Relaxed structures from a DFT study of interstitial Na at the inversion domain boundary of the type IDB* on (10-10) in GaN (P63mc)

They can include metastable forms and reference structures, such as a clean host or a free molecule. Learned potentials proposed many of the starting structures, and made any amorphous part.

A guest at one site (Ga144N144Na, charge +1), relaxed in r2SCAN:
289
Lattice="9.551 0 0 0 10.3685 0 0 0 33.1744" pbc="T T T"
Ga 3.182 10.334 0.85
Ga 6.369 10.334 0.85
N 0 3.198 0.864
N 3.177 3.198 0.859
N 6.374 3.199 0.859
Ga 0 5.151 0.855
Ga 3.181 5.152 0.852
Ga 6.37 5.152 0.852
N 0 8.381 0.864
N 3.182 8.382 0.863
N 6.37 8.382 0.863
Ga 0 10.333 0.853
Ga 4.776 2.558 1.746
N 1.592 0.606 1.78
N 4.776 0.606 1.772
N 7.96 0.606 1.78
Ga 1.588 2.558 1.771
Ga 7.963 2.558 1.771
N 1.591 5.788 1.784
N 4.776 5.792 1.772
N 7.961 5.788 1.784
Ga 1.591 7.74 1.77
Ga 4.776 7.743 1.764
Ga 7.96 7.74 1.77
N 1.586 3.193 3.628
N 4.776 3.203 3.586
N 7.965 3.193 3.628
Ga 1.591 5.149 3.613
Ga 7.96 5.149 3.613
Ga 4.776 5.157 3.598
N 1.588 8.38 3.621
N 4.776 8.385 3.613
N 7.963 8.38 3.621
Ga 1.595 10.332 3.604
Ga 4.776 10.334 3.598
Ga 7.956 10.332 3.604
N 0 0.6 4.534
N 3.188 0.604 4.532
N 6.363 0.604 4.532
Ga 0 2.552 4.546
Ga 3.198 2.55 4.482
Ga 6.353 2.55 4.482
N 3.186 5.796 4.526
N 6.365 5.796 4.526
Ga 0 7.72 4.519
Ga 3.186 7.743 4.515
Ga 6.366 7.743 4.515
N 0 5.773 4.551
N 3.255 3.247 6.316
N 6.296 3.247 6.316
Ga 0 10.282 6.329
N 0 3.175 6.43
Ga 0 5.14 6.395
Ga 3.202 5.193 6.364
Ga 6.35 5.193 6.364
N 0 8.364 6.377
N 3.186 8.383 6.371
N 6.365 8.383 6.371
Ga 3.197 10.322 6.365
Ga 6.354 10.322 6.365
Ga 1.75 2.656 7.215
Ga 7.801 2.656 7.215
N 1.629 0.597 7.272
N 4.776 0.595 7.278
N 7.923 0.597 7.272
Ga 4.776 2.573 7.266
N 1.599 5.764 7.278
N 4.776 5.79 7.277
N 7.952 5.764 7.278
Ga 1.6 7.751 7.265
Ga 4.776 7.764 7.269
Ga 7.951 7.751 7.265
Na 0 1.615 8.246
Ga 4.776 0.656 9.226
N 1.629 2.631 9.219
N 4.776 2.634 9.214
N 7.923 2.631 9.219
Ga 1.6 5.846 9.227
Ga 4.776 5.833 9.223
Ga 7.951 5.846 9.227
N 1.599 7.834 9.214
N 4.776 7.808 9.215
N 7.952 7.834 9.214
Ga 1.75 0.573 9.277
Ga 7.801 0.573 9.277
N 0 0.054 10.062
Ga 3.197 3.275 10.127
Ga 6.354 3.275 10.127
N 0 5.233 10.114
N 3.186 5.215 10.121
N 6.365 5.215 10.121
Ga 3.201 8.404 10.128
Ga 6.35 8.404 10.128
Ga 0 8.458 10.096
Ga 0 3.316 10.162
N 3.255 10.351 10.176
N 6.296 10.351 10.176
Ga 0 0.677 11.945
N 0 7.825 11.94
Ga 3.198 0.678 12.01
Ga 6.353 0.678 12.01
N 0 2.629 11.958
N 3.188 2.625 11.96
N 6.363 2.625 11.96
Ga 0 5.877 11.973
Ga 3.186 5.855 11.977
Ga 6.366 5.855 11.977
N 3.186 7.801 11.966
N 6.365 7.801 11.966
N 1.586 0.036 12.863
N 4.776 0.026 12.906
N 7.965 0.036 12.863
Ga 1.595 3.265 12.888
Ga 4.776 3.264 12.894
Ga 7.956 3.265 12.888
N 1.588 5.218 12.87
N 4.776 5.213 12.879
N 7.963 5.218 12.87
Ga 1.591 8.448 12.878
Ga 4.776 8.44 12.894
Ga 7.96 8.448 12.878
Ga 1.588 0.671 14.721
Ga 4.776 0.671 14.745
Ga 7.963 0.671 14.721
N 1.592 2.623 14.712
N 4.776 2.623 14.72
N 7.96 2.623 14.712
Ga 1.591 5.857 14.721
Ga 4.776 5.854 14.727
Ga 7.96 5.857 14.721
N 1.591 7.81 14.707
N 4.776 7.805 14.72
N 7.961 7.81 14.707
N 0 0.031 15.628
N 3.177 0.031 15.632
N 6.374 0.031 15.632
Ga 0 3.264 15.639
Ga 3.182 3.263 15.642
Ga 6.369 3.263 15.642
N 0 5.216 15.627
N 3.182 5.215 15.629
N 6.37 5.215 15.629
Ga 0 8.447 15.637
Ga 3.181 8.446 15.639
Ga 6.37 8.446 15.639
Ga 0 0.671 17.475
Ga 3.181 0.67 17.478
Ga 6.37 0.67 17.478
N 0 2.623 17.466
N 3.183 2.623 17.469
N 6.368 2.623 17.469
Ga 0 5.855 17.474
Ga 3.183 5.855 17.476
Ga 6.368 5.855 17.476
N 0 7.808 17.465
N 3.182 7.807 17.467
N 6.369 7.807 17.467
N 1.59 0.031 18.385
N 4.776 0.031 18.382
N 7.961 0.031 18.385
Ga 1.591 3.264 18.391
Ga 4.776 3.263 18.39
Ga 7.96 3.264 18.391
N 1.591 5.216 18.383
N 4.776 5.215 18.382
N 7.96 5.216 18.383
Ga 1.591 8.447 18.39
Ga 4.776 8.447 18.389
Ga 7.96 8.447 18.39
Ga 1.591 0.67 20.23
Ga 4.776 0.67 20.228
Ga 7.96 0.67 20.23
N 1.592 2.624 20.222
N 4.776 2.623 20.221
N 7.96 2.624 20.222
Ga 1.592 5.854 20.228
Ga 4.776 5.854 20.228
Ga 7.96 5.854 20.228
N 1.592 7.808 20.221
N 4.776 7.808 20.22
N 7.96 7.808 20.221
N 0 0.033 21.139
N 3.184 0.033 21.138
N 6.367 0.033 21.138
Ga 0 3.268 21.135
Ga 3.184 3.268 21.135
Ga 6.367 3.268 21.135
N 0 5.217 21.138
N 3.184 5.217 21.137
N 6.367 5.217 21.137
Ga 0 8.452 21.135
Ga 3.184 8.452 21.134
Ga 6.367 8.452 21.134
Ga 0 0.673 22.988
Ga 3.184 0.673 22.987
Ga 6.367 0.673 22.987
N 0 2.617 22.972
N 3.184 2.617 22.971
N 6.367 2.617 22.971
Ga 0 5.857 22.987
Ga 3.184 5.857 22.986
Ga 6.367 5.857 22.986
N 0 7.801 22.972
N 3.184 7.801 22.971
N 6.367 7.801 22.971
N 1.592 0.045 23.864
N 4.776 0.044 23.864
N 7.959 0.045 23.864
Ga 1.592 3.248 23.857
Ga 4.776 3.248 23.857
Ga 7.959 3.248 23.857
N 1.592 5.229 23.864
N 4.776 5.229 23.864
N 7.959 5.229 23.864
Ga 1.592 8.432 23.857
Ga 4.776 8.432 23.857
Ga 7.959 8.432 23.857
N 1.592 3.185 25.802
N 4.776 3.185 25.802
N 7.959 3.185 25.802
Ga 1.592 5.166 25.809
Ga 4.776 5.166 25.809
Ga 7.959 5.166 25.809
N 1.592 8.369 25.802
N 4.776 8.369 25.802
N 7.959 8.369 25.802
Ga 1.592 10.35 25.809
Ga 4.776 10.35 25.809
Ga 7.959 10.35 25.809
N 0 0.613 26.694
N 3.184 0.613 26.695
N 6.367 0.613 26.695
Ga 0 2.556 26.678
Ga 3.184 2.556 26.679
Ga 6.367 2.556 26.679
N 0 5.797 26.694
N 3.184 5.797 26.695
N 6.367 5.797 26.695
Ga 0 7.741 26.679
Ga 3.184 7.741 26.679
Ga 6.367 7.741 26.679
N 0 3.196 28.527
N 3.184 3.196 28.528
N 6.367 3.196 28.528
Ga 0 5.146 28.531
Ga 3.184 5.146 28.532
Ga 6.367 5.146 28.532
N 0 8.381 28.528
N 3.184 8.381 28.528
N 6.367 8.381 28.528
Ga 0 10.33 28.53
Ga 3.184 10.33 28.531
Ga 6.368 10.33 28.531
N 1.592 0.606 29.444
N 4.776 0.606 29.445
N 7.96 0.606 29.444
Ga 1.591 2.559 29.436
Ga 4.776 2.56 29.438
Ga 7.96 2.559 29.436
N 1.592 5.79 29.444
N 4.776 5.79 29.445
N 7.96 5.79 29.444
Ga 1.592 7.744 29.437
Ga 4.776 7.744 29.438
Ga 7.96 7.744 29.437
N 1.59 3.198 31.281
N 4.776 3.198 31.284
N 7.961 3.198 31.281
Ga 1.591 5.15 31.276
Ga 4.776 5.15 31.277
Ga 7.96 5.15 31.276
N 1.591 8.382 31.282
N 4.776 8.382 31.284
N 7.96 8.382 31.282
Ga 1.591 10.334 31.275
Ga 4.776 10.335 31.276
Ga 7.96 10.334 31.275
N 0 0.606 32.2
N 3.183 0.606 32.197
N 6.369 0.606 32.197
Ga 0 2.559 32.191
Ga 3.181 2.559 32.188
Ga 6.371 2.559 32.188
N 0 5.79 32.201
N 3.183 5.791 32.199
N 6.369 5.791 32.199
Ga 0 7.743 32.192
Ga 3.183 7.743 32.19
Ga 6.368 7.743 32.19

A guest at one site (Ga144N144Na, charge +1), relaxed in r2SCAN:
289
Lattice="9.551 0 0 0 10.3685 0 0 0 33.1744" pbc="T T T"
N 0 3.194 0.88
N 3.184 3.194 0.88
N 6.368 3.194 0.88
Ga 0 5.146 0.883
Ga 3.184 5.146 0.883
Ga 6.368 5.146 0.883
N 0 8.378 0.881
N 3.184 8.378 0.88
N 6.368 8.378 0.88
Ga 0 10.33 0.883
Ga 3.184 10.33 0.883
Ga 6.368 10.33 0.883
N 1.592 0.601 1.796
N 4.776 0.601 1.796
N 7.959 0.601 1.796
Ga 1.592 2.553 1.796
Ga 4.776 2.553 1.796
Ga 7.959 2.553 1.796
N 1.592 5.786 1.796
N 4.776 5.786 1.796
N 7.959 5.786 1.796
Ga 1.592 7.738 1.796
Ga 4.776 7.738 1.796
Ga 7.959 7.738 1.796
N 1.592 3.194 3.633
N 4.776 3.193 3.633
N 7.96 3.193 3.633
Ga 1.592 5.147 3.634
Ga 4.776 5.147 3.634
Ga 7.96 5.147 3.634
N 1.592 8.378 3.633
N 4.776 8.378 3.633
N 7.96 8.378 3.633
Ga 1.592 10.331 3.634
Ga 4.776 10.331 3.633
Ga 7.96 10.331 3.634
N 0 0.6 4.549
N 3.184 0.6 4.548
N 6.368 0.6 4.548
Ga 0 2.549 4.539
Ga 3.184 2.549 4.539
Ga 6.368 2.549 4.539
N 0 5.784 4.55
N 3.184 5.784 4.549
N 6.368 5.784 4.549
Ga 0 7.733 4.54
Ga 3.184 7.733 4.539
Ga 6.368 7.733 4.539
N 0 3.201 6.381
N 3.183 3.201 6.381
N 6.368 3.201 6.381
Ga 0 5.144 6.392
Ga 3.184 5.144 6.391
Ga 6.368 5.144 6.391
N 0 8.384 6.383
N 3.184 8.384 6.382
N 6.368 8.384 6.382
Ga 0 10.328 6.391
Ga 3.184 10.328 6.389
Ga 6.368 10.328 6.389
N 1.592 0.588 7.272
N 4.776 0.589 7.269
N 7.959 0.588 7.272
Ga 1.592 2.569 7.26
Ga 4.776 2.57 7.258
Ga 7.959 2.569 7.26
N 1.592 5.772 7.275
N 4.776 5.772 7.274
N 7.959 5.772 7.275
Ga 1.592 7.753 7.262
Ga 4.776 7.752 7.26
Ga 7.959 7.753 7.262
Ga 1.593 0.653 9.21
Ga 4.776 0.653 9.205
Ga 7.959 0.653 9.21
N 1.592 2.634 9.211
N 4.776 2.634 9.209
N 7.959 2.634 9.211
Ga 1.592 5.837 9.214
Ga 4.776 5.837 9.213
Ga 7.959 5.837 9.214
N 1.592 7.818 9.213
N 4.776 7.817 9.21
N 7.959 7.818 9.213
N 0 0.023 10.1
N 3.187 0.023 10.098
N 6.365 0.023 10.098
Ga 0 3.264 10.081
Ga 3.185 3.265 10.079
Ga 6.367 3.265 10.079
N 0 5.208 10.107
N 3.184 5.208 10.106
N 6.367 5.208 10.106
Ga 0 8.447 10.082
Ga 3.185 8.447 10.081
Ga 6.366 8.447 10.081
Ga 0 0.678 11.927
Ga 3.191 0.679 11.925
Ga 6.36 0.679 11.925
N 0 2.626 11.937
N 3.186 2.627 11.935
N 6.366 2.627 11.935
Ga 0 5.862 11.938
Ga 3.186 5.862 11.936
Ga 6.366 5.862 11.936
N 0 7.811 11.939
N 3.187 7.811 11.937
N 6.364 7.811 11.937
N 1.599 0.033 12.835
N 7.952 0.033 12.835
Ga 1.594 3.267 12.836
Ga 4.776 3.267 12.84
Ga 7.958 3.267 12.836
Ga 1.596 8.447 12.837
Ga 7.955 8.447 12.837
Ga 4.776 8.45 12.846
N 4.776 0.036 12.859
N 1.593 5.219 12.856
N 4.776 5.221 12.86
N 7.958 5.219 12.856
Ga 1.617 0.684 14.647
Ga 7.934 0.684 14.647
Ga 4.776 0.679 14.688
N 1.595 2.633 14.69
N 4.776 2.631 14.69
N 7.956 2.633 14.69
Ga 1.599 5.858 14.683
Ga 4.776 5.866 14.688
Ga 7.952 5.858 14.683
N 1.603 7.808 14.688
N 4.776 7.82 14.699
N 7.948 7.808 14.688
N 0 10.367 15.503
N 3.18 0.045 15.62
N 6.371 0.045 15.62
Ga 0 3.285 15.586
Ga 3.19 3.276 15.596
Ga 6.361 3.276 15.596
N 0 5.236 15.615
N 3.186 5.227 15.621
N 6.366 5.227 15.621
Ga 0 8.411 15.574
Ga 3.185 8.458 15.607
Ga 6.366 8.458 15.607
Ga 0 0.587 17.263
N 0 2.636 17.421
N 3.199 2.639 17.446
N 6.353 2.639 17.446
Ga 0 5.882 17.445
Ga 3.194 5.883 17.447
Ga 6.357 5.883 17.447
N 0 7.84 17.449
Ga 3.183 0.685 17.453
Ga 6.368 0.685 17.453
N 3.185 7.833 17.459
N 6.366 7.833 17.459
Ga 1.65 3.333 18.341
Ga 7.902 3.333 18.341
N 1.577 0.064 18.391
N 4.776 0.051 18.392
N 7.975 0.064 18.391
Ga 4.776 3.279 18.378
N 4.776 5.23 18.38
N 1.595 5.258 18.38
N 7.956 5.258 18.38
Ga 1.595 8.463 18.377
Ga 4.776 8.462 18.381
Ga 7.957 8.463 18.377
Na 0 1.617 19.292
Ga 4.776 0.686 20.229
N 1.619 2.633 20.238
N 4.776 2.635 20.224
N 7.933 2.633 20.238
Ga 1.598 5.876 20.231
Ga 4.776 5.852 20.223
Ga 7.954 5.876 20.231
N 1.597 7.835 20.226
N 4.776 7.8 20.215
N 7.955 7.835 20.226
Ga 1.742 0.584 20.326
Ga 7.809 0.584 20.326
N 0 0.06 21.131
N 3.184 5.233 21.15
N 6.367 5.233 21.15
Ga 0 8.461 21.147
Ga 0 3.332 21.212
Ga 3.194 3.288 21.156
Ga 6.357 3.288 21.156
N 0 5.254 21.15
Ga 3.205 8.41 21.164
Ga 6.346 8.41 21.164
N 3.26 10.362 21.211
N 6.291 10.362 21.211
Ga 0 0.678 23.009
N 0 2.623 23.002
N 3.187 2.618 22.987
N 6.365 2.618 22.987
Ga 0 5.873 23.019
Ga 3.185 5.853 23.015
Ga 6.366 5.853 23.015
N 0 7.815 22.982
N 3.187 7.795 22.998
N 6.364 7.795 22.998
Ga 3.199 0.678 23.055
Ga 6.352 0.678 23.055
N 1.59 0.046 23.881
N 4.776 0.04 23.919
N 7.961 0.046 23.881
Ga 1.598 3.249 23.892
Ga 4.776 3.249 23.89
Ga 7.953 3.249 23.892
N 1.59 5.228 23.882
N 4.776 5.224 23.885
N 7.961 5.228 23.882
Ga 1.593 8.432 23.884
Ga 4.776 8.425 23.9
Ga 7.958 8.432 23.884
N 1.594 3.179 25.824
N 4.776 3.178 25.824
N 7.958 3.179 25.824
Ga 1.592 5.161 25.84
Ga 4.776 5.16 25.842
Ga 7.96 5.161 25.84
N 1.592 8.364 25.819
N 4.776 8.358 25.832
N 7.959 8.364 25.819
Ga 1.59 10.343 25.842
Ga 7.961 10.343 25.842
Ga 4.776 10.336 25.865
N 0 0.608 26.715
N 3.18 0.607 26.721
N 6.372 0.607 26.721
Ga 0 2.551 26.711
Ga 3.184 2.551 26.714
Ga 6.367 2.551 26.714
N 0 5.792 26.714
N 3.183 5.79 26.715
N 6.369 5.79 26.715
Ga 0 7.736 26.709
Ga 3.181 7.733 26.714
Ga 6.37 7.733 26.714
N 0 3.191 28.547
N 3.184 3.19 28.549
N 6.367 3.19 28.549
N 0 8.375 28.546
N 3.183 8.375 28.549
N 6.369 8.375 28.549
Ga 0 5.14 28.563
Ga 3.184 5.139 28.565
Ga 6.368 5.139 28.565
Ga 0 10.324 28.565
Ga 3.181 10.323 28.569
Ga 6.37 10.323 28.569
N 1.59 0.601 29.467
N 4.776 0.6 29.465
N 7.961 0.601 29.467
Ga 1.591 2.554 29.47
Ga 4.776 2.553 29.471
Ga 7.96 2.554 29.47
N 1.592 5.784 29.464
N 4.776 5.785 29.464
N 7.96 5.784 29.464
Ga 1.591 7.738 29.47
Ga 4.776 7.738 29.47
Ga 7.96 7.738 29.47
N 1.592 3.193 31.302
N 4.776 3.193 31.302
N 7.96 3.193 31.302
Ga 1.592 5.145 31.308
Ga 4.776 5.145 31.308
Ga 7.96 5.145 31.308
N 1.592 8.377 31.302
N 4.776 8.377 31.302
N 7.96 8.377 31.302
Ga 1.591 10.329 31.31
Ga 4.776 10.329 31.309
Ga 7.96 10.329 31.31
N 0 0.602 32.219
N 3.184 0.601 32.218
N 6.368 0.601 32.218
Ga 0 2.554 32.222
Ga 3.184 2.554 32.221
Ga 6.368 2.554 32.221
N 0 5.786 32.218
N 3.184 5.786 32.217
N 6.368 5.786 32.217
Ga 0 7.738 32.222
Ga 3.184 7.738 32.221
Ga 6.368 7.738 32.221

A guest at one site (Ga144N144Na, charge +1), relaxed in r2SCAN:
289
Lattice="9.551 0 0 0 10.3685 0 0 0 33.1744" pbc="T T T"
N 0.005 3.195 0.865
N 3.186 3.195 0.865
N 6.371 3.195 0.866
Ga 0.004 5.148 0.86
Ga 3.187 5.148 0.86
Ga 6.371 5.147 0.86
N 0.004 8.379 0.867
N 3.187 8.379 0.867
N 6.371 8.379 0.866
Ga 0.004 10.331 0.859
Ga 3.186 10.331 0.859
Ga 6.371 10.331 0.859
N 1.595 0.602 1.782
N 4.778 0.602 1.781
N 7.963 0.602 1.781
Ga 1.595 2.555 1.773
Ga 4.777 2.554 1.769
Ga 7.964 2.554 1.769
N 1.595 5.786 1.785
N 4.779 5.786 1.782
N 7.962 5.786 1.782
Ga 1.595 7.738 1.773
Ga 4.779 7.738 1.772
Ga 7.962 7.738 1.772
N 1.595 3.195 3.62
N 4.775 3.194 3.615
N 7.966 3.194 3.615
Ga 1.595 5.149 3.615
Ga 4.779 5.147 3.611
Ga 7.962 5.147 3.611
N 1.595 8.377 3.621
N 4.779 8.377 3.619
N 7.962 8.377 3.619
Ga 1.595 10.331 3.611
Ga 4.777 10.33 3.609
Ga 7.964 10.33 3.609
N 0.004 0.601 4.536
N 3.186 0.602 4.536
N 6.37 0.599 4.529
Ga 6.37 2.548 4.499
Ga 0.005 2.55 4.517
Ga 3.185 2.55 4.517
N 0.001 5.783 4.539
N 3.189 5.782 4.539
N 6.37 5.781 4.537
Ga 0.001 7.732 4.517
Ga 3.188 7.732 4.517
Ga 6.37 7.729 4.516
N 6.37 3.201 6.344
N 0 3.199 6.376
N 3.189 3.199 6.376
Ga 3.194 5.147 6.374
Ga 6.37 5.148 6.375
Ga 9.546 5.147 6.374
N 3.19 8.388 6.366
N 6.37 8.376 6.367
N 9.55 8.388 6.366
Ga 0.007 10.328 6.369
Ga 3.183 10.328 6.369
Ga 6.37 10.313 6.356
Ga 4.794 2.544 7.206
Ga 7.946 2.544 7.206
Ga 1.594 2.569 7.248
N 1.594 5.79 7.244
Ga 1.595 7.777 7.231
Ga 4.779 7.758 7.249
Ga 7.962 7.758 7.249
N 1.595 0.591 7.273
N 4.781 0.571 7.253
N 7.959 0.571 7.253
N 4.781 5.775 7.273
N 7.959 5.775 7.273
Ga 4.798 0.609 9.189
Ga 7.942 0.609 9.189
Ga 1.594 0.658 9.211
N 4.856 2.593 9.157
N 7.883 2.593 9.157
N 1.594 2.662 9.22
Ga 1.594 5.898 9.155
Ga 4.788 5.863 9.21
Ga 7.951 5.863 9.21
N 4.777 7.838 9.208
N 7.962 7.838 9.208
N 1.594 7.852 9.198
Ga 3.327 3.185 9.989
Ga 9.412 3.185 9.989
N 3.191 0.048 10.109
N 6.37 0.016 10.118
N 9.549 0.049 10.109
Ga 6.37 3.281 10.103
N 3.209 5.214 10.099
N 6.37 5.221 10.117
N 9.531 5.213 10.099
Ga 6.37 8.445 10.103
Ga 0 8.468 10.091
Ga 3.188 8.468 10.091
Na 1.594 4.195 11.057
N 6.37 2.644 11.944
N 0.019 2.657 11.941
N 3.169 2.657 11.941
Ga -0.001 0.691 11.959
Ga 3.189 0.691 11.959
Ga 6.37 0.69 11.954
Ga 3.24 5.928 12.002
Ga 6.37 5.876 11.964
Ga 9.5 5.928 12.002
N 0.001 7.85 11.95
N 3.188 7.85 11.95
N 6.37 7.823 11.952
N 1.594 0.064 12.882
N 4.779 0.056 12.872
N 7.96 0.056 12.872
Ga 4.775 3.275 12.877
Ga 7.964 3.275 12.877
N 1.594 5.226 12.917
N 4.791 5.231 12.888
N 7.948 5.231 12.888
Ga 1.594 8.473 12.885
Ga 4.787 8.474 12.882
Ga 7.952 8.474 12.882
Ga 1.594 3.17 13.076
Ga 4.779 0.683 14.724
Ga 7.961 0.683 14.724
N 4.774 2.638 14.713
N 7.966 2.638 14.713
Ga 4.784 5.869 14.738
Ga 7.956 5.869 14.738
N 1.595 7.829 14.718
N 4.78 7.82 14.71
N 7.96 7.82 14.71
Ga 1.595 0.634 14.759
N 1.595 2.589 14.836
Ga 1.594 5.879 14.75
N 3.199 0.032 15.645
N 6.37 0.044 15.633
N 9.542 0.032 15.645
Ga 6.37 3.271 15.645
N -0.001 5.225 15.645
N 3.19 5.225 15.645
N 6.37 5.223 15.643
Ga 3.194 8.45 15.65
Ga 6.37 8.459 15.644
Ga 9.546 8.45 15.65
Ga 3.213 3.275 15.688
Ga 9.527 3.275 15.688
Ga 3.191 0.673 17.493
Ga 6.37 0.676 17.484
Ga 9.55 0.673 17.493
N 3.194 2.626 17.499
N 6.37 2.63 17.473
N 9.546 2.626 17.499
Ga 0.001 5.862 17.495
Ga 3.189 5.862 17.495
Ga 6.37 5.862 17.49
N 0.002 7.812 17.477
N 3.188 7.812 17.477
N 6.37 7.814 17.471
N 1.595 0.036 18.393
N 4.782 0.035 18.396
N 7.959 0.035 18.396
Ga 1.595 3.267 18.412
Ga 4.786 3.269 18.414
Ga 7.955 3.269 18.414
N 1.595 5.219 18.396
N 4.781 5.22 18.398
N 7.96 5.22 18.398
Ga 1.595 8.452 18.401
Ga 4.781 8.452 18.402
Ga 7.96 8.452 18.402
Ga 1.595 0.672 20.242
Ga 4.78 0.672 20.244
Ga 7.961 0.672 20.244
N 1.595 2.625 20.237
N 4.782 2.625 20.239
N 7.959 2.625 20.239
Ga 1.595 5.857 20.244
Ga 4.78 5.858 20.245
Ga 7.962 5.858 20.245
N 1.595 7.81 20.23
N 4.78 7.811 20.231
N 7.962 7.811 20.231
N 0.003 0.034 21.147
N 3.187 0.034 21.147
N 0.003 5.219 21.149
N 3.187 5.219 21.149
Ga 0.003 8.454 21.147
Ga 3.187 8.454 21.147
Ga 6.371 8.454 21.149
N 6.371 0.034 21.15
Ga 0.003 3.27 21.151
Ga 3.188 3.27 21.151
Ga 6.371 3.27 21.156
N 6.371 5.219 21.151
Ga 0.003 0.672 23
Ga 3.187 0.672 23
Ga 6.371 0.672 23.002
N 0.003 2.616 22.983
N 3.187 2.616 22.983
N 6.371 2.616 22.987
Ga 0.003 5.857 23.001
Ga 3.187 5.857 23.001
Ga 6.371 5.857 23.003
N 0.003 7.801 22.98
N 3.187 7.801 22.98
N 6.371 7.801 22.981
N 1.595 0.043 23.873
N 4.779 0.043 23.873
N 7.963 0.043 23.873
Ga 1.595 3.247 23.871
Ga 4.779 3.247 23.873
Ga 7.963 3.247 23.873
N 1.595 5.228 23.874
N 4.779 5.228 23.875
N 7.963 5.228 23.875
Ga 1.595 8.431 23.869
Ga 4.779 8.431 23.869
Ga 7.963 8.431 23.869
N 1.596 3.182 25.812
N 4.779 3.183 25.813
N 7.963 3.183 25.813
Ga 1.596 5.163 25.821
Ga 4.779 5.163 25.822
Ga 7.963 5.163 25.822
N 1.596 8.366 25.81
N 4.779 8.366 25.811
N 7.963 8.366 25.811
Ga 1.596 10.347 25.82
Ga 4.779 10.347 25.821
Ga 7.963 10.347 25.821
N 0.004 0.61 26.703
N 3.187 0.61 26.703
N 6.371 0.61 26.703
Ga 0.004 2.554 26.691
Ga 3.187 2.554 26.691
Ga 6.371 2.554 26.691
N 0.004 5.795 26.703
N 3.187 5.795 26.703
N 6.371 5.795 26.704
Ga 0.004 7.738 26.69
Ga 3.187 7.738 26.69
Ga 6.371 7.738 26.69
N 0.004 3.194 28.536
N 3.187 3.194 28.536
N 6.371 3.194 28.536
Ga 0.004 5.143 28.542
Ga 3.187 5.143 28.542
Ga 6.371 5.143 28.543
N 0.004 8.378 28.535
N 3.187 8.378 28.535
N 6.371 8.378 28.535
Ga 0.004 10.327 28.542
Ga 3.187 10.327 28.542
Ga 6.371 10.327 28.542
Ga 1.596 2.556 29.447
Ga 4.779 2.556 29.447
Ga 7.963 2.556 29.447
Ga 1.596 7.741 29.447
Ga 4.779 7.741 29.447
Ga 7.963 7.741 29.447
N 1.596 0.603 29.451
N 4.779 0.603 29.451
N 7.963 0.603 29.451
N 1.596 5.787 29.452
N 4.779 5.787 29.452
N 7.963 5.787 29.452
N 1.595 3.195 31.287
N 4.779 3.195 31.288
N 7.963 3.195 31.288
Ga 1.595 5.147 31.285
Ga 4.779 5.147 31.286
Ga 7.963 5.147 31.286
N 1.595 8.379 31.288
N 4.779 8.379 31.288
N 7.963 8.379 31.288
Ga 1.595 10.331 31.284
Ga 4.779 10.331 31.285
Ga 7.963 10.331 31.285
N 0.004 0.603 32.203
N 3.187 0.603 32.203
N 6.371 0.603 32.203
Ga 0.004 2.556 32.197
Ga 3.187 2.556 32.197
Ga 6.371 2.556 32.198
N 0.004 5.787 32.205
N 3.187 5.787 32.205
N 6.371 5.787 32.204
Ga 0.004 7.74 32.198
Ga 3.187 7.74 32.198
Ga 6.371 7.74 32.198
